Relaxed surfaces of CrAlGa2Ru4 (I4/mmm)

Miller indices refer to the conventional cell with roughly a = 4.2 Å, c = 11.9 Å. A slab's termination, or an adsorbate's site, needn't be the most stable one. Unless it was free, the lattice is the bulk crystal's, which may come from another functional.

A (001) slab (2 Al, 2 Cr, 4 Ga and 8 Ru atoms, net moment 1.1 μB), relaxed in r2SCAN:
16
Lattice="4.2255 0 0 0 4.2255 0 0 0 26.3904" pbc="T T F"
Ga 0 0 7.426
Ru 2.113 0 8.776
Ru 0 2.113 8.776
Cr 2.113 2.113 10.098
Al 0 0 10.308
Ru 2.113 0 11.718
Ru 0 2.113 11.718
Ga 0 0 13.211
Ga 2.113 2.113 13.179
Ru 2.113 0 14.672
Ru 0 2.113 14.672
Al 2.113 2.113 16.082
Cr 0 0 16.293
Ru 2.113 0 17.614
Ru 0 2.113 17.614
Ga 2.113 2.113 18.965

A (001) slab (2 Al, 2 Cr, 4 Ga and 8 Ru atoms, net moment 2.2 μB), relaxed in r2SCAN with the first 8 atoms held:
16
Lattice="4.2255 0 0 0 4.2255 0 0 0 24.8963" pbc="T T F"
Al 0 0 10.204
Cr 2.113 2.113 10.204
Ru 2.113 0 11.703
Ru 0 2.113 11.703
Ga 0 0 13.197
Ga 2.113 2.113 13.193
Ru 2.113 0 14.687
Ru 0 2.113 14.687
Ga 0 0 7.335
Ga 2.113 2.113 7.371
Ru 2.113 0 8.647
Ru 0 2.113 8.647
Al 2.113 2.113 16.138
Cr 0 0 16.277
Ru 2.113 0 17.521
Ru 0 2.113 17.521

A (100) slab (5 Al, 5 Cr, 10 Ga and 20 Ru atoms, net moment 4.9 μB), relaxed in r2SCAN:
40
Lattice="4.2255 0 0 0 11.9664 0 0 0 22.871" pbc="T T F"
Ga 0 2.966 7.047
Ga 0 9.001 7.047
Ru 2.113 4.462 7.225
Al 0 5.983 7.244
Ru 2.113 7.504 7.225
Cr 0 0 7.283
Ru 2.113 1.502 7.329
Ru 2.113 10.464 7.329
Ru 0 1.514 9.298
Ga 2.113 3.041 9.343
Ru 0 4.481 9.306
Cr 2.113 5.983 9.283
Ru 0 7.486 9.306
Ga 2.113 8.925 9.343
Ru 0 10.453 9.298
Al 2.113 0 9.402
Cr 0 0 11.436
Ru 2.113 1.527 11.436
Ga 0 3.019 11.436
Ru 2.113 4.509 11.436
Al 0 5.983 11.436
Ru 2.113 7.457 11.436
Ga 0 8.947 11.436
Ru 2.113 10.439 11.436
Al 2.113 0 13.469
Ga 2.113 3.041 13.528
Ga 2.113 8.925 13.528
Ru 0 1.514 13.573
Ru 0 4.481 13.565
Cr 2.113 5.983 13.588
Ru 0 7.486 13.565
Ru 0 10.453 13.573
Ru 2.113 1.502 15.542
Ru 2.113 10.464 15.542
Cr 0 0 15.588
Ru 2.113 4.462 15.646
Al 0 5.983 15.627
Ru 2.113 7.504 15.646
Ga 0 2.966 15.824
Ga 0 9.001 15.824

A (114) slab (5 Al, 5 Cr, 10 Ga and 20 Ru atoms, net moment 4.6 μB), relaxed in r2SCAN:
40
Lattice="5.9758 0 0 2.9879 8.4563 0 0 0 22.8815" pbc="T T F"
Ga 5.976 4.243 7.108
Ga 2.988 4.299 7.139
Cr 5.976 0.03 7.249
Al 5.976 8.447 7.177
Ru 1.538 2.166 7.311
Ru 4.438 2.166 7.311
Ru 4.493 6.349 7.271
Ru 7.458 6.349 7.271
Ru 1.499 0.005 9.302
Ru 4.476 0.005 9.302
Ga 5.976 2.114 9.345
Ru 1.492 4.216 9.335
Ru 4.483 4.216 9.335
Al 2.988 6.332 9.347
Cr 5.976 6.307 9.278
Ga 2.988 2.112 9.409
Ga 0 0.001 11.428
Cr 2.988 4.233 11.441
Al 5.976 4.233 11.441
Ru 4.496 6.357 11.426
Ru 7.456 6.357 11.426
Ga 2.988 0.01 11.454
Ru 1.48 2.109 11.456
Ru 4.496 2.109 11.456
Al 2.988 2.135 13.535
Ru 4.483 4.25 13.546
Ru 7.468 4.25 13.546
Ga 2.988 6.354 13.473
Ga 5.976 6.353 13.536
Ru 1.489 0.005 13.579
Ru 4.487 0.005 13.579
Cr 5.976 2.16 13.604
Ru 1.482 2.118 15.61
Ru 4.493 2.118 15.61
Ru 4.438 6.301 15.57
Ru 7.513 6.301 15.57
Cr 5.976 8.437 15.632
Al 5.976 0.019 15.704
Ga 2.988 4.168 15.743
Ga 5.976 4.223 15.773

A (116) slab (7 Al, 7 Cr, 14 Ga and 28 Ru atoms, net moment 6.2 μB), relaxed in r2SCAN:
56
Lattice="5.9758 0 0 0 10.7771 0 0 0 26.035" pbc="T T F"
Ga 0 1.975 7.392
Ru 1.753 3.737 7.807
Ru 4.222 3.737 7.807
Cr 0 5.784 8.032
Al 2.988 6.007 8
Ru 1.467 7.953 8.573
Ru 4.509 7.953 8.573
Ga 2.988 10.018 8.757
Ga 0 10.08 8.795
Ru 1.565 1.313 9.248
Ru 4.411 1.313 9.248
Al 0 3.357 9.778
Cr 2.988 3.323 9.902
Ru 1.511 5.426 10.057
Ru 4.465 5.426 10.057
Ga 0 7.474 10.58
Ga 2.988 7.494 10.596
Ru 1.485 9.564 10.923
Ru 4.491 9.564 10.923
Cr 0 0.838 11.271
Al 2.988 0.817 11.381
Ru 1.488 2.923 11.817
Ru 4.487 2.923 11.817
Ga 0 5.019 12.141
Ga 2.988 5.026 12.172
Ru 1.482 7.055 12.618
Ru 4.494 7.055 12.618
Al 0 9.129 13.017
Cr 2.988 9.129 13.017
Ru 1.482 0.425 13.417
Ru 4.494 0.425 13.417
Ga 0 2.461 13.894
Ga 2.988 2.454 13.863
Ru 1.488 4.557 14.218
Ru 4.487 4.557 14.218
Al 2.988 6.663 14.653
Cr 0 6.643 14.764
Ru 1.485 8.694 15.112
Ru 4.491 8.694 15.112
Ga 2.988 10.763 15.439
Ga 0 0.006 15.455
Ru 1.511 2.054 15.978
Ru 4.465 2.054 15.978
Cr 2.988 4.157 16.133
Al 0 4.123 16.257
Ru 1.565 6.167 16.787
Ru 4.411 6.167 16.787
Ga 0 8.177 17.24
Ga 2.988 8.239 17.278
Ru 1.467 10.304 17.462
Ru 4.509 10.304 17.462
Al 2.988 1.473 18.035
Cr 0 1.696 18.003
Ru 1.753 3.743 18.228
Ru 4.222 3.743 18.228
Ga 0 5.505 18.643
